Relaxed structures: In0.375Ga0.625As0.8125Sb0.1875/AlAs0.5Sb0.5 on InP(001)

Each layer is strained to the substrate's lattice, and an alloy is one quasirandom cell.

A superlattice of the two layers (Al24As34Ga15In9Sb14), relaxed in r2SCAN:
96
Lattice="8.3226 0 0 0 8.3226 0 0 0 35.5335" pbc="T T T"
Ga 8.315 4.083 0.582
Ga 4.186 0.127 0.724
In 8.301 0.066 0.673
Ga 4.17 4.043 0.652
As 2.063 4.034 1.978
As 6.262 4.041 2.023
As 2.172 0.139 2.145
As 6.153 0.141 2.192
In 2.054 6.192 3.477
In 6.28 6.209 3.532
Ga 6.225 2.141 3.628
Ga 2.101 2.151 3.585
As 0.021 2.119 4.941
As 4.142 2.225 5.071
As 0.028 6.223 5.105
Sb 4.143 6.133 5.252
In 0.083 0.061 6.567
In 4.062 0.149 6.691
In 0.006 4.111 6.66
Ga 4.154 4.043 6.778
As 2.149 4.11 8.217
As 6.172 4.095 8.219
As 2.032 0.033 8.332
Sb 6.275 0.02 8.323
Ga 2.031 6.191 9.615
Ga 2.089 2.115 9.69
Ga 6.293 6.09 9.684
Ga 6.222 2.189 9.775
As 0.017 2.209 11.034
As 0.018 6.095 11.081
As 4.136 2.109 11.153
Sb 4.143 6.222 11.206
In 0.009 0.038 12.491
Ga 4.15 0.13 12.637
Ga 0.021 4.095 12.575
Ga 4.136 4.04 12.682
As 6.187 0.13 14.011
As 2.047 4.036 14.035
As 6.27 4.038 13.989
As 2.132 0.125 14.06
In 6.301 6.251 15.426
Ga 6.247 2.075 15.52
In 2.009 6.234 15.479
Ga 2.073 2.089 15.567
As 8.301 2.064 16.949
As 4.184 2.075 16.97
As 8.294 6.264 17.122
Sb 4.178 6.243 17.155
Al 8.309 0.056 18.436
Al 8.238 4.114 18.363
Al 4.168 0.141 18.545
Al 4.27 4.009 18.505
As 2.042 0.072 19.876
As 6.276 0.059 19.881
Sb 2.048 4.116 19.931
As 6.298 4.104 19.902
Al 6.322 6.253 21.206
Al 6.282 2.069 21.343
Al 1.984 6.38 21.313
Al 2.052 1.966 21.456
As 4.203 2.031 22.748
As 8.279 6.288 22.731
As 8.29 2.044 22.799
Sb 4.189 6.275 22.781
Al 8.314 4.176 24.089
Al 4.166 4.025 24.196
Al 8.222 8.32 24.203
Al 4.283 0.12 24.312
As 6.291 0.052 25.743
Sb 2.053 0.036 25.756
Sb 2.042 4.117 25.755
Sb 6.277 4.135 25.762
Al 6.251 6.379 27.18
Al 6.358 1.967 27.307
Al 2.085 6.24 27.306
Al 1.947 2.072 27.431
Sb 4.212 6.298 28.847
Sb 4.194 2.035 28.853
As 8.27 2.031 28.881
Sb 8.283 6.274 28.855
Al 8.2 4.05 30.302
Al 8.314 0.094 30.429
Al 4.309 4.17 30.379
Al 4.163 0.002 30.538
Sb 2.075 4.153 31.788
As 2.041 0.03 31.874
As 6.276 0.019 31.877
As 6.273 4.138 31.854
Al 6.349 6.235 33.226
Al 2.102 2.018 33.342
Al 6.231 2.083 33.273
Al 1.963 6.326 33.296
As 8.308 2.145 34.609
As 4.184 2.058 34.712
As 8.298 6.175 34.739
Sb 4.176 6.27 34.764
